Relaxed structures from a DFT study of these cases:
- bis(ethylcyclopentadienyl)ruthenium adsorbed on a full inhibitor layer of bis(dimethylamino)dimethylsilane (bound by SiMe2(NMe2)2 → SiC4H12N* + C2H6N*; 1.3 per nm²), less one molecule per cell, on bare W(110)
- the reaction [C2H6N]* + Ru(EtCp)2 → EtCp* + [C2H6N]Ru(EtCp) (Ru(EtCp)2 = bis(ethylcyclopentadienyl)ruthenium) at a full inhibitor layer of bis(dimethylamino)dimethylsilane (bound by SiMe2(NMe2)2 → SiC4H12N* + C2H6N*; 1.3 per nm²) on bare W(110)
- the reaction Ru(EtCp)2 → C14H17Ru* + H* (by C-H scission; Ru(EtCp)2 = bis(ethylcyclopentadienyl)ruthenium) at a full inhibitor layer of bis(dimethylamino)dimethylsilane (bound by SiMe2(NMe2)2 → SiC4H12N* + C2H6N*; 1.3 per nm²), less one molecule per cell, on bare W(110)
- the reaction Ru(EtCp)2 → Ru(EtCp)* + EtCp* (Ru(EtCp)2 = bis(ethylcyclopentadienyl)ruthenium) at a full inhibitor layer of bis(dimethylamino)dimethylsilane (bound by SiMe2(NMe2)2 → SiC4H12N* + C2H6N*; 1.3 per nm²) on bare W(110)
- the reaction Ru(EtCp)2 → C14H17Ru* + H* (by C-H scission; Ru(EtCp)2 = bis(ethylcyclopentadienyl)ruthenium) at a full inhibitor layer of bis(dimethylamino)dimethylsilane (bound by SiMe2(NMe2)2 → SiC4H12N* + C2H6N*; 1.3 per nm²) on bare W(110)
- bis(ethylcyclopentadienyl)ruthenium adsorbed on a full inhibitor layer of bis(dimethylamino)dimethylsilane (bound by SiMe2(NMe2)2 → SiC4H12N* + C2H6N*; 1.3 per nm²) on bare W(110)

They can include metastable forms and reference structures, such as a clean host or a free molecule. Learned potentials proposed many of the starting structures, and made any amorphous part.

A slab (C26H54N4RuSi2W84), relaxed in r2SCAN+rVV10 with the first 42 atoms held:
171
Lattice="12.9382 0 0 -5.9863 11.47 0 0 0 30" pbc="T T F"
W 3.862 0.273 6
W 11.586 0.819 6
W 6.373 1.365 6
W 1.159 1.912 6
W 8.883 2.458 6
W 3.669 3.004 6
W -1.545 3.55 6
W 6.179 4.096 6
W 0.965 4.643 6
W 8.69 5.189 6
W 3.476 5.735 6
W -1.738 6.281 6
W 5.986 6.827 6
W 0.772 7.374 6
W 8.497 7.92 6
W 3.283 8.466 6
W -1.931 9.012 6
W 5.793 9.558 6
W 0.579 10.104 6
W -4.635 10.651 6
W 3.09 11.197 6
W 0 0 8.235
W 7.724 0.546 8.235
W 2.51 1.092 8.235
W 10.235 1.639 8.235
W 5.021 2.185 8.235
W -0.193 2.731 8.235
W 7.531 3.277 8.235
W 2.317 3.823 8.235
W 10.042 4.37 8.235
W 4.828 4.916 8.235
W -0.386 5.462 8.235
W 7.338 6.008 8.235
W 2.124 6.554 8.235
W -3.09 7.101 8.235
W 4.635 7.647 8.235
W -0.579 8.193 8.235
W 7.145 8.739 8.235
W 1.931 9.285 8.235
W -3.283 9.832 8.235
W 4.441 10.378 8.235
W -0.772 10.924 8.235
W 3.869 0.271 10.448
W -1.543 3.55 10.449
W 11.574 0.796 10.473
W 6.38 1.38 10.495
W 1.152 1.931 10.464
W 8.875 2.443 10.478
W 3.668 2.993 10.48
W 6.185 4.101 10.491
W 0.972 4.644 10.476
W 8.689 5.197 10.486
W 3.471 5.718 10.479
W -1.728 6.298 10.474
W 5.989 6.835 10.464
W 0.788 7.383 10.46
W 8.483 7.908 10.48
W 3.299 8.479 10.469
W -1.932 9.004 10.471
W 5.79 9.555 10.472
W 0.573 10.108 10.471
W -4.64 10.65 10.465
W 3.075 11.19 10.489
W 2.501 1.096 12.636
W 10.235 1.634 12.592
W -0.2 2.697 12.598
W 10.099 4.377 12.579
W 4.793 4.919 12.59
W -0.358 5.455 12.584
W 2.11 6.582 12.611
W 4.645 7.635 12.599
W 7.16 8.711 12.628
W -3.31 9.862 12.594
W -0.793 10.933 12.58
W 6.952 11.461 12.613
W 7.723 0.58 12.733
W 5.007 2.202 12.689
W 7.5 3.31 12.704
W 7.421 6.015 12.722
W -3.045 7.093 12.724
W -0.599 8.223 12.716
W 1.906 9.28 12.654
W 2.293 3.837 12.807
W 4.459 10.377 12.787
N 7.615 4.655 14.467
N -1.827 7.72 14.467
H 9.77 4.652 14.71
H 7.643 1.395 14.81
H -1.038 5.789 14.836
H -2.902 9.559 14.799
Si 3.001 2.024 14.921
H 5.566 4.569 14.931
Si 2.519 10.338 14.887
H 5.591 2.342 15.032
H 0.274 2.714 15.115
N 2.176 3.675 15.095
N 4.362 10.418 15.055
H 10.556 1.046 15.289
C 8.827 4.612 15.291
H 4.479 8.31 15.294
C -2.267 8.827 15.328
C 6.515 4.769 15.434
C -1.273 6.713 15.383
C 7.845 0.546 15.506
H 0.263 4.45 15.5
H 3.827 4.92 15.539
H 6.009 9.184 15.494
H 12.022 0.104 15.58
C 0.813 3.52 15.633
C 10.935 0.116 15.722
C 4.729 2.119 15.682
C 4.937 9.219 15.696
H -1.412 9.393 15.729
H 2.25 5.668 15.754
H 8.854 3.69 15.886
C 2.815 4.738 15.883
H 6.478 5.773 15.867
H -0.36 7.078 15.87
H 6.899 0.346 16.01
H 8.882 5.475 15.97
H 1.133 0.735 16.077
H 4.909 1.126 16.1
H 8.548 0.965 16.231
H 6.625 4.034 16.243
H -2.005 6.44 16.156
H 7.899 7.41 16.201
H 2.276 8.187 16.194
H -2.862 8.447 16.166
H -3.26 11.465 16.237
C 2.187 0.944 16.254
H 0.858 9.226 16.323
C 1.951 9.22 16.316
H 4.759 2.846 16.499
H 0.844 3.268 16.702
H 10.718 0.096 16.801
H 4.779 9.245 16.783
H -4.529 9.943 16.899
H 2.828 4.477 16.951
C 7.618 7.866 17.14
H 2.311 1.382 17.253
H 2.305 9.599 17.282
C 7.89 9.217 17.505
H -1.353 7.985 17.996
H 6.509 6.255 18.238
C 6.868 7.272 18.201
H -2.36 10.666 18.219
H -2.444 5.551 18.4
H -0.651 10.249 18.375
C -1.946 7.691 18.848
C 7.316 9.476 18.787
C -1.504 10.692 18.896
Ru 8.815 7.882 18.967
H 4.727 0.265 19.101
C -2.521 6.401 19.062
H 6.522 11.423 19.051
C 6.686 8.262 19.217
H -4.682 11.316 19.235
C -5.617 10.803 19.479
C -2.277 8.529 19.96
H 6.166 8.114 20.152
C -1.823 9.939 20.182
C -3.211 6.43 20.312
H -2.594 10.472 20.746
H 9.186 5.611 20.758
H -0.933 9.925 20.824
C -3.06 7.74 20.862
C 7.142 10.723 20.989
H 6.17 10.302 21.252
H 0.256 0.243 21.443
H -5.027 10.088 21.433
H -3.465 8.08 21.804

A slab (C26H54N4RuSi2W84), relaxed in r2SCAN+rVV10 with the first 42 atoms held:
171
Lattice="12.9382 0 0 -5.9863 11.47 0 0 0 30" pbc="T T F"
W 3.862 0.273 6
W 11.586 0.819 6
W 6.373 1.365 6
W 1.159 1.912 6
W 8.883 2.458 6
W 3.669 3.004 6
W -1.545 3.55 6
W 6.179 4.096 6
W 0.965 4.643 6
W 8.69 5.189 6
W 3.476 5.735 6
W -1.738 6.281 6
W 5.986 6.827 6
W 0.772 7.374 6
W 8.497 7.92 6
W 3.283 8.466 6
W -1.931 9.012 6
W 5.793 9.558 6
W 0.579 10.104 6
W -4.635 10.651 6
W 3.09 11.197 6
W 0 0 8.235
W 7.724 0.546 8.235
W 2.51 1.092 8.235
W 10.235 1.639 8.235
W 5.021 2.185 8.235
W -0.193 2.731 8.235
W 7.531 3.277 8.235
W 2.317 3.823 8.235
W 10.042 4.37 8.235
W 4.828 4.916 8.235
W -0.386 5.462 8.235
W 7.338 6.008 8.235
W 2.124 6.554 8.235
W -3.09 7.101 8.235
W 4.635 7.647 8.235
W -0.579 8.193 8.235
W 7.145 8.739 8.235
W 1.931 9.285 8.235
W -3.283 9.832 8.235
W 4.441 10.378 8.235
W -0.772 10.924 8.235
W 3.869 0.271 10.447
W -1.544 3.55 10.45
W 11.574 0.796 10.472
W 6.38 1.381 10.496
W 1.151 1.931 10.464
W 8.875 2.443 10.479
W 3.668 2.993 10.48
W 6.184 4.101 10.492
W 0.973 4.643 10.476
W 8.688 5.197 10.486
W 3.471 5.718 10.48
W -1.728 6.298 10.473
W 5.989 6.835 10.464
W 0.788 7.382 10.46
W 8.483 7.908 10.479
W 3.3 8.479 10.468
W -1.933 9.004 10.471
W 5.79 9.555 10.471
W 0.573 10.108 10.47
W -4.64 10.65 10.465
W 3.075 11.19 10.489
W 2.504 1.094 12.637
W 10.233 1.637 12.593
W -0.2 2.698 12.598
W 10.097 4.377 12.578
W 4.792 4.919 12.59
W -0.358 5.456 12.583
W 2.111 6.582 12.611
W 4.645 7.638 12.599
W 7.159 8.712 12.629
W -3.311 9.861 12.595
W -0.796 10.931 12.579
W 6.953 11.462 12.611
W 7.72 0.581 12.733
W 5.005 2.202 12.691
W 7.499 3.311 12.708
W 7.421 6.016 12.721
W -3.045 7.092 12.723
W -0.598 8.225 12.717
W 1.907 9.277 12.653
W 2.291 3.835 12.805
W 4.457 10.379 12.787
N 7.606 4.664 14.469
N -1.815 7.699 14.466
H 9.759 4.622 14.722
H 7.608 1.373 14.802
H -1.018 5.762 14.8
H -2.869 9.54 14.825
Si 3.006 2.017 14.923
H 5.553 4.603 14.929
Si 2.524 10.327 14.883
H 5.593 2.367 15.033
N 4.366 10.464 15.049
H 0.274 2.679 15.105
N 2.165 3.659 15.096
H 10.471 1.105 15.24
C 8.814 4.636 15.3
H 4.566 8.369 15.336
C 6.504 4.797 15.431
C -1.252 6.679 15.361
C -2.254 8.79 15.35
C 7.806 0.518 15.495
H 0.242 4.414 15.499
H 3.802 4.919 15.546
H 6.058 9.305 15.515
H 11.971 0.231 15.565
C 0.802 3.488 15.629
C 10.884 0.199 15.696
C 4.734 2.138 15.683
C 4.985 9.304 15.719
H 2.217 5.652 15.759
H -0.337 7.04 15.847
H -1.397 9.334 15.774
H 8.82 3.74 15.936
C 2.791 4.727 15.888
H 8.882 5.527 15.94
H 6.475 5.806 15.854
H 6.85 0.296 15.97
H 1.165 0.676 16.057
H 4.926 1.153 16.112
H -1.976 6.388 16.133
H 8.479 0.947 16.243
H 6.604 4.071 16.249
H 7.824 7.49 16.227
H 2.347 8.176 16.197
H -2.862 8.394 16.172
C 2.208 0.921 16.255
H 0.9 9.176 16.327
C 1.992 9.2 16.317
H -3.208 11.459 16.25
H 4.752 2.874 16.492
H 0.831 3.232 16.697
H 10.653 0.195 16.77
H 4.826 9.349 16.805
H 2.804 4.464 16.955
H -4.427 9.948 17.037
C 7.603 7.912 17.198
H 2.299 1.367 17.254
H 2.339 9.591 17.282
C 7.966 9.224 17.622
H -1.327 7.774 17.973
H 12.603 0.532 18.238
H 6.417 6.318 18.236
C 6.847 7.308 18.248
H -2.511 5.375 18.319
H -2.298 10.533 18.335
H -0.611 10.016 18.363
C -1.923 7.479 18.822
C 7.451 9.443 18.937
C -2.549 6.209 19.004
Ru 8.851 7.768 18.992
C -1.403 10.476 18.958
H 4.901 0.022 19.2
C 12.47 0.261 19.287
C 6.753 8.251 19.318
H 5.479 11.318 19.403
H -4.399 11.152 19.57
C -5.392 10.716 19.714
H -0.404 1.173 19.884
C -2.197 8.293 19.966
C -1.682 9.674 20.224
C -3.215 6.226 20.266
H 6.241 8.098 20.256
H 9.164 5.413 20.7
H -0.762 9.601 20.817
H 7.449 10.496 20.781
C -2.997 7.508 20.857
H -2.405 10.205 20.852
H -3.365 7.835 21.818

A slab (C12H36N4Si2W84), relaxed in r2SCAN+rVV10 with the first 42 atoms held:
138
Lattice="12.9382 0 0 -5.9863 11.47 0 0 0 25" pbc="T T F"
W 3.862 0.273 6
W 11.586 0.819 6
W 6.373 1.365 6
W 1.159 1.912 6
W 8.883 2.458 6
W 3.669 3.004 6
W -1.545 3.55 6
W 6.179 4.096 6
W 0.965 4.643 6
W 8.69 5.189 6
W 3.476 5.735 6
W -1.738 6.281 6
W 5.986 6.827 6
W 0.772 7.374 6
W 8.497 7.92 6
W 3.283 8.466 6
W -1.931 9.012 6
W 5.793 9.558 6
W 0.579 10.104 6
W -4.635 10.651 6
W 3.09 11.197 6
W 0 0 8.235
W 7.724 0.546 8.235
W 2.51 1.092 8.235
W 10.235 1.639 8.235
W 5.021 2.185 8.235
W -0.193 2.731 8.235
W 7.531 3.277 8.235
W 2.317 3.823 8.235
W 10.042 4.37 8.235
W 4.828 4.916 8.235
W -0.386 5.462 8.235
W 7.338 6.008 8.235
W 2.124 6.554 8.235
W -3.09 7.101 8.235
W 4.635 7.647 8.235
W -0.579 8.193 8.235
W 7.145 8.739 8.235
W 1.931 9.285 8.235
W -3.283 9.832 8.235
W 4.441 10.378 8.235
W -0.772 10.924 8.235
W 3.869 0.265 10.449
W 11.572 0.809 10.465
W 6.371 1.361 10.473
W 1.161 1.934 10.456
W 8.881 2.452 10.471
W 3.676 3.002 10.502
W -1.543 3.557 10.455
W 6.177 4.103 10.493
W 0.978 4.64 10.461
W 8.7 5.198 10.465
W 3.468 5.712 10.491
W -1.732 6.288 10.465
W 5.98 6.821 10.478
W 0.784 7.387 10.481
W 8.49 7.91 10.469
W 3.292 8.485 10.495
W -1.944 9.004 10.453
W 5.785 9.557 10.456
W 0.581 10.091 10.494
W -4.639 10.657 10.46
W 3.073 11.174 10.513
W 0.025 0.004 12.573
W 2.5 1.078 12.648
W 10.246 1.672 12.591
W -0.179 2.733 12.579
W 7.547 3.262 12.58
W 10.043 4.408 12.61
W -0.376 5.456 12.599
W 2.147 6.525 12.589
W -3.104 7.098 12.645
W 4.608 7.689 12.597
W 7.126 8.747 12.603
W -3.3 9.813 12.605
W -0.806 10.941 12.569
W 7.702 0.547 12.713
W 5.022 2.181 12.676
W 4.892 4.889 12.736
W 7.327 6.061 12.713
W -0.579 8.154 12.681
W 2.343 3.821 12.824
W 4.443 10.41 12.79
W 1.906 9.301 12.866
N 6.222 5.462 14.489
N 0.299 8.645 14.541
H 7.502 1.354 14.747
H 7.265 3.603 14.786
H -0.517 10.606 14.792
H 10.262 1.606 14.893
H 1.137 6.748 14.932
H 5.014 7.149 14.933
Si 2.927 1.932 14.975
Si 2.805 10.516 15
N 4.616 10.962 14.985
H 5.497 2.241 15.098
N 2.277 3.669 15.112
H 11.943 1.097 15.188
H 0.276 2.977 15.216
C 6.934 4.499 15.342
C -0.451 9.636 15.322
C 10.899 0.86 15.406
C 5.801 6.54 15.398
C 0.532 7.504 15.441
H 6.55 10.239 15.408
C 7.887 0.641 15.516
H 4.141 4.551 15.488
H 0.479 4.7 15.536
H -1.467 9.281 15.525
H 5.262 9.046 15.587
C 4.658 1.935 15.74
C 0.925 3.716 15.695
H 2.768 5.627 15.741
H -0.421 7.03 15.716
H 6.64 7.193 15.668
H 7.83 4.957 15.777
C 5.521 10.085 15.752
C 3.123 4.601 15.867
H 4.851 0.9 16.033
H 7.004 0.348 16.083
H 0.932 0.872 16.145
H 8.511 1.265 16.16
H 6.291 4.129 16.151
C 2.006 0.943 16.311
H 5.373 6.123 16.321
H 0.039 9.862 16.277
H -3.582 11.395 16.29
H 1.047 7.809 16.355
H 10.716 0.99 16.483
H 4.71 2.552 16.643
H 3.205 8.588 16.623
C 2.774 9.589 16.663
H 0.96 3.502 16.771
H 5.465 10.31 16.824
H 3.115 4.352 16.938
H 1.767 9.509 17.068
H 2.185 1.361 17.309
H 3.351 10.182 17.38

A slab (C26H54N4RuSi2W84), relaxed in r2SCAN+rVV10 with the first 42 atoms held:
171
Lattice="12.9382 0 0 -5.9863 11.47 0 0 0 30" pbc="T T F"
W 3.862 0.273 6
W 11.586 0.819 6
W 6.373 1.365 6
W 1.159 1.912 6
W 8.883 2.458 6
W 3.669 3.004 6
W -1.545 3.55 6
W 6.179 4.096 6
W 0.965 4.643 6
W 8.69 5.189 6
W 3.476 5.735 6
W -1.738 6.281 6
W 5.986 6.827 6
W 0.772 7.374 6
W 8.497 7.92 6
W 3.283 8.466 6
W -1.931 9.012 6
W 5.793 9.558 6
W 0.579 10.104 6
W -4.635 10.651 6
W 3.09 11.197 6
W 0 0 8.235
W 7.724 0.546 8.235
W 2.51 1.092 8.235
W 10.235 1.639 8.235
W 5.021 2.185 8.235
W -0.193 2.731 8.235
W 7.531 3.277 8.235
W 2.317 3.823 8.235
W 10.042 4.37 8.235
W 4.828 4.916 8.235
W -0.386 5.462 8.235
W 7.338 6.008 8.235
W 2.124 6.554 8.235
W -3.09 7.101 8.235
W 4.635 7.647 8.235
W -0.579 8.193 8.235
W 7.145 8.739 8.235
W 1.931 9.285 8.235
W -3.283 9.832 8.235
W 4.441 10.378 8.235
W -0.772 10.924 8.235
W 3.88 0.26 10.445
W 1.158 1.935 10.449
W -1.938 9.002 10.448
W 11.574 0.815 10.458
W 6.378 1.361 10.47
W 8.891 2.478 10.488
W 3.672 2.996 10.495
W -1.549 3.555 10.465
W 6.173 4.1 10.489
W 0.968 4.64 10.467
W 8.685 5.196 10.47
W 3.463 5.71 10.482
W -1.747 6.272 10.494
W 5.969 6.823 10.463
W 0.778 7.387 10.487
W 8.494 7.905 10.473
W 3.287 8.488 10.49
W 5.787 9.557 10.452
W 0.587 10.091 10.496
W -4.637 10.658 10.45
W 3.078 11.182 10.508
W 0.04 0.001 12.559
W 2.515 1.049 12.626
W 10.256 1.675 12.589
W -0.17 2.735 12.574
W 7.536 3.255 12.581
W -0.379 5.441 12.611
W 2.145 6.515 12.581
W -3.107 7.133 12.64
W 4.615 7.69 12.584
W 7.135 8.767 12.588
W -3.281 9.816 12.595
W -0.787 10.927 12.573
W 7.715 0.544 12.711
W 5.025 2.164 12.677
W 4.86 4.871 12.706
W 7.247 6.077 12.696
W -0.547 8.148 12.691
W 2.358 3.789 12.817
W 10.052 4.389 12.843
W 4.459 10.406 12.776
W 1.934 9.329 12.862
H 8.858 5.864 13.688
N 6.013 5.513 14.47
N 0.568 8.532 14.506
H 1.339 6.55 14.679
H 7.6 1.373 14.786
H 10.285 1.658 14.829
H 7.119 3.735 14.847
H 4.59 7.088 14.772
H -0.765 6.109 14.949
H -0.651 10.221 14.928
N 4.703 11.019 14.945
Si 3 1.752 14.964
H 5.571 2.158 15.027
C 10.44 4.708 15.022
Si 2.902 10.542 15.016
H 11.993 1.188 15.092
N 2.345 3.469 15.101
H 0.329 2.816 15.152
C 10.957 0.931 15.33
C 5.408 6.561 15.303
C 1.207 7.468 15.291
H 7.798 7.757 15.298
H 6.679 10.394 15.336
C 6.712 4.607 15.386
H 4.172 4.379 15.499
H -2.86 8.994 15.533
H 5.461 9.139 15.528
C -0.146 9.401 15.454
C 7.97 0.651 15.551
H 0.607 4.5 15.582
C -1.387 5.451 15.553
C 4.755 1.789 15.67
C 1.003 3.5 15.679
H 6.126 7.293 15.658
H 2.177 7.769 15.68
C 5.665 10.189 15.697
H 2.768 5.399 15.828
H 4.998 0.75 15.902
C 3.164 4.385 15.895
H 7.551 5.119 15.864
H -0.907 8.808 15.966
H 7.086 0.356 16.115
H 0.572 7.158 16.132
H 1.05 0.718 16.216
H 8.603 1.256 16.206
H 8.972 3.484 16.196
C 9.856 4.106 16.194
H 6.047 4.211 16.165
H 4.927 6.123 16.187
C 8.358 7.783 16.221
H 0.506 9.842 16.208
C 2.13 0.785 16.348
C -3.329 8.441 16.335
H -3.468 11.233 16.347
H 10.795 1.083 16.405
H 4.81 2.365 16.599
H 1.016 3.219 16.742
Ru -3.031 6.281 16.656
C 2.994 9.69 16.737
H 3.63 8.804 16.764
H 5.621 10.409 16.771
H 3.178 4.083 16.953
C -1.22 5.21 16.959
H 2.036 9.419 17.172
H 2.337 1.225 17.332
C 10.637 4.368 17.371
H 3.447 10.436 17.401
C 8.069 7.152 17.47
H -0.426 5.577 17.595
H 7.182 6.587 17.719
C -2.834 8.22 17.652
H -1.901 8.591 18.051
H 10.38 1.681 18.322
C -3.786 7.422 18.368
H -0.943 2.33 18.62
C 10.403 3.813 18.741
C 10.947 2.394 18.923
H 9.329 3.816 18.952
H -2.072 4.476 19.476
H -1.589 6.657 19.849
C 9.215 7.035 19.812
H 8.87 6.002 19.921
H 10.873 2.077 19.966
C -2.34 7.194 20.431
H 8.5 7.651 20.37
H -2.043 8.244 20.465
H -2.321 6.812 21.452

A slab (C26H54N4RuSi2W84), relaxed in r2SCAN+rVV10 with the first 42 atoms held:
171
Lattice="12.9382 0 0 -5.9863 11.47 0 0 0 30" pbc="T T F"
W 3.862 0.273 6
W 11.586 0.819 6
W 6.373 1.365 6
W 1.159 1.912 6
W 8.883 2.458 6
W 3.669 3.004 6
W -1.545 3.55 6
W 6.179 4.096 6
W 0.965 4.643 6
W 8.69 5.189 6
W 3.476 5.735 6
W -1.738 6.281 6
W 5.986 6.827 6
W 0.772 7.374 6
W 8.497 7.92 6
W 3.283 8.466 6
W -1.931 9.012 6
W 5.793 9.558 6
W 0.579 10.104 6
W -4.635 10.651 6
W 3.09 11.197 6
W 0 0 8.235
W 7.724 0.546 8.235
W 2.51 1.092 8.235
W 10.235 1.639 8.235
W 5.021 2.185 8.235
W -0.193 2.731 8.235
W 7.531 3.277 8.235
W 2.317 3.823 8.235
W 10.042 4.37 8.235
W 4.828 4.916 8.235
W -0.386 5.462 8.235
W 7.338 6.008 8.235
W 2.124 6.554 8.235
W -3.09 7.101 8.235
W 4.635 7.647 8.235
W -0.579 8.193 8.235
W 7.145 8.739 8.235
W 1.931 9.285 8.235
W -3.283 9.832 8.235
W 4.441 10.378 8.235
W -0.772 10.924 8.235
W 3.875 0.26 10.447
W 11.58 0.812 10.457
W 6.372 1.359 10.464
W 1.159 1.936 10.458
W 8.882 2.462 10.466
W 3.669 2.995 10.496
W -1.546 3.56 10.46
W 6.172 4.098 10.476
W 0.969 4.646 10.473
W 8.704 5.207 10.481
W 3.463 5.711 10.482
W -1.741 6.29 10.492
W 5.982 6.817 10.477
W 0.778 7.393 10.48
W 8.49 7.915 10.479
W 3.294 8.49 10.486
W -1.949 8.994 10.465
W 5.792 9.559 10.46
W 0.59 10.099 10.489
W -4.634 10.657 10.458
W 3.083 11.182 10.506
W 10.251 1.676 12.577
W -0.174 2.732 12.576
W 7.528 3.281 12.561
W -0.386 5.458 12.609
W 2.133 6.531 12.576
W 4.618 7.696 12.577
W 7.161 8.768 12.608
W -3.264 9.822 12.604
W -0.791 10.939 12.571
W -5.936 11.462 12.568
W 7.705 0.562 12.713
W 2.516 1.064 12.66
W 5.022 2.183 12.658
W 10.016 4.38 12.668
W 4.842 4.873 12.713
W 7.251 6.026 12.707
W -0.52 8.174 12.678
W 2.342 3.809 12.822
W -3.084 7.073 12.79
W 1.939 9.362 12.846
W 4.461 10.418 12.778
H 8.089 7.365 13.742
N 5.94 5.531 14.491
N 0.616 8.58 14.51
C -2.505 5.703 14.553
H 7.466 1.418 14.702
H 1.385 6.604 14.695
H 4.663 7.258 14.719
H 10.21 1.734 14.808
H -0.658 10.226 14.914
Si 2.848 1.814 15.025
H 6.938 3.735 15
H -0.67 6.875 14.986
Si 2.855 10.616 14.988
N 4.649 11.099 14.952
H 11.912 1.285 15.134
H 0.22 2.913 15.12
N 2.237 3.564 15.099
H 5.395 2.157 15.177
H 8.85 4.253 15.236
C 10.873 1.016 15.337
C -1.359 6.132 15.338
C 5.417 6.657 15.268
C 1.354 7.558 15.268
H 0.472 4.631 15.42
H 6.622 10.531 15.381
C 7.885 0.726 15.476
H 4.062 4.462 15.528
C 6.516 4.622 15.489
C 9.75 4.792 15.471
H 2.371 7.863 15.497
H 7.697 8.528 15.514
C -0.125 9.431 15.452
C 0.872 3.643 15.616
H 6.212 7.319 15.604
H 5.435 9.24 15.555
C 5.61 10.296 15.726
C 4.572 1.794 15.809
H -2.857 9.597 15.839
C 3.053 4.462 15.917
H 2.664 5.48 15.868
H 4.783 0.74 16.013
H -0.875 8.822 15.964
H 7.014 0.424 16.057
H 8.502 1.378 16.1
H 7.298 5.136 16.055
H 5.765 4.265 16.204
H 4.871 6.299 16.154
H 0.853 7.303 16.214
H 0.504 9.906 16.202
H 0.802 0.92 16.26
C 1.875 0.985 16.435
H 10.665 1.162 16.407
Ru -3.098 6.766 16.449
C 8.319 8.357 16.377
C -3.331 8.934 16.548
C -1.349 5.517 16.623
H -3.745 11.436 16.567
H 0.847 3.444 16.696
C 10.463 4.649 16.7
C 2.937 9.804 16.734
H 4.625 2.337 16.758
H 3.615 8.951 16.789
H 5.544 10.516 16.8
H 3.055 4.14 16.97
H 1.989 9.489 17.161
H 2.041 1.519 17.38
H -0.598 5.66 17.387
H 3.342 10.583 17.392
H 9.387 2.987 17.452
C 8.051 7.519 17.495
H -1.065 2.472 17.71
H 7.153 6.945 17.671
C 10.097 3.728 17.831
C -2.799 8.458 17.783
H -1.834 8.712 18.197
C -3.758 7.57 18.375
C 11.303 3.029 18.455
H 9.564 4.279 18.611
H -0.956 3.748 18.916
H 10.986 2.33 19.232
H -1.746 5.967 19.472
H 8.667 5.992 19.689
C 9.26 6.911 19.715
C -2.262 6.609 20.187
H -1.677 7.524 20.297
H 8.766 7.562 20.447
H -2.273 6.106 21.155

A slab (C12H36N4Si2W84), relaxed in r2SCAN+rVV10 with the first 42 atoms held:
138
Lattice="12.9382 0 0 -5.9863 11.47 0 0 0 25" pbc="T T F"
W 3.862 0.273 6
W 11.586 0.819 6
W 6.373 1.365 6
W 1.159 1.912 6
W 8.883 2.458 6
W 3.669 3.004 6
W -1.545 3.55 6
W 6.179 4.096 6
W 0.965 4.643 6
W 8.69 5.189 6
W 3.476 5.735 6
W -1.738 6.281 6
W 5.986 6.827 6
W 0.772 7.374 6
W 8.497 7.92 6
W 3.283 8.466 6
W -1.931 9.012 6
W 5.793 9.558 6
W 0.579 10.104 6
W -4.635 10.651 6
W 3.09 11.197 6
W 0 0 8.235
W 7.724 0.546 8.235
W 2.51 1.092 8.235
W 10.235 1.639 8.235
W 5.021 2.185 8.235
W -0.193 2.731 8.235
W 7.531 3.277 8.235
W 2.317 3.823 8.235
W 10.042 4.37 8.235
W 4.828 4.916 8.235
W -0.386 5.462 8.235
W 7.338 6.008 8.235
W 2.124 6.554 8.235
W -3.09 7.101 8.235
W 4.635 7.647 8.235
W -0.579 8.193 8.235
W 7.145 8.739 8.235
W 1.931 9.285 8.235
W -3.283 9.832 8.235
W 4.441 10.378 8.235
W -0.772 10.924 8.235
W 3.869 0.266 10.45
W 11.571 0.809 10.464
W 6.371 1.361 10.473
W 1.161 1.934 10.457
W 8.881 2.452 10.472
W 3.676 3.002 10.502
W -1.543 3.557 10.456
W 6.177 4.104 10.493
W 0.977 4.64 10.461
W 8.7 5.198 10.466
W 3.469 5.712 10.491
W -1.732 6.287 10.465
W 5.98 6.822 10.478
W 0.784 7.387 10.48
W 8.49 7.91 10.469
W 3.292 8.486 10.495
W -1.944 9.004 10.453
W 5.785 9.557 10.456
W 0.581 10.091 10.494
W -4.638 10.657 10.46
W 3.073 11.173 10.514
W 0.024 0.006 12.573
W 2.498 1.08 12.649
W 10.246 1.67 12.591
W -0.18 2.733 12.58
W 7.547 3.261 12.579
W 10.044 4.408 12.611
W -0.377 5.457 12.599
W 2.146 6.523 12.589
W -3.105 7.097 12.644
W 4.608 7.69 12.596
W 7.126 8.747 12.603
W -3.302 9.814 12.604
W -0.807 10.943 12.569
W 7.702 0.546 12.714
W 5.023 2.183 12.675
W 4.893 4.892 12.736
W 7.329 6.061 12.714
W -0.58 8.155 12.679
W 2.344 3.823 12.824
W 4.443 10.409 12.79
W 1.903 9.301 12.863
N 6.224 5.463 14.491
N 0.282 8.654 14.543
H 7.507 1.35 14.751
H 7.27 3.608 14.794
H -0.538 10.615 14.781
H 10.262 1.602 14.894
H 5.031 7.164 14.926
Si 2.927 1.931 14.977
H 1.138 6.769 14.963
Si 2.803 10.51 14.998
N 4.614 10.958 14.986
H 5.494 2.252 15.095
N 2.274 3.667 15.111
H 11.943 1.091 15.188
H 0.275 2.973 15.206
C 6.934 4.503 15.347
C -0.468 9.649 15.316
C 10.899 0.855 15.407
C 5.808 6.545 15.397
C 0.492 7.509 15.443
H 6.545 10.223 15.404
C 7.888 0.635 15.52
H 4.135 4.554 15.493
H 0.474 4.696 15.529
H -1.482 9.294 15.527
H 5.249 9.042 15.601
C 4.658 1.941 15.74
C 0.921 3.713 15.689
H 2.76 5.628 15.734
H -0.463 7.014 15.667
H 6.651 7.189 15.673
H 7.828 4.965 15.784
C 5.517 10.08 15.755
C 3.116 4.604 15.868
H 4.858 0.909 16.034
H 7.003 0.343 16.084
H 0.936 0.872 16.157
H 8.512 1.258 16.165
H 6.29 4.133 16.154
C 2.011 0.944 16.318
H 5.368 6.133 16.316
H 0.025 9.883 16.268
H -3.578 11.395 16.295
H 0.953 7.818 16.385
H 10.717 0.986 16.484
H 4.71 2.56 16.641
H 3.163 8.542 16.575
C 2.765 9.555 16.644
H 0.952 3.496 16.765
H 5.469 10.314 16.826
H 3.103 4.36 16.94
H 1.76 9.499 17.054
H 2.194 1.361 17.315
H 3.367 10.112 17.369
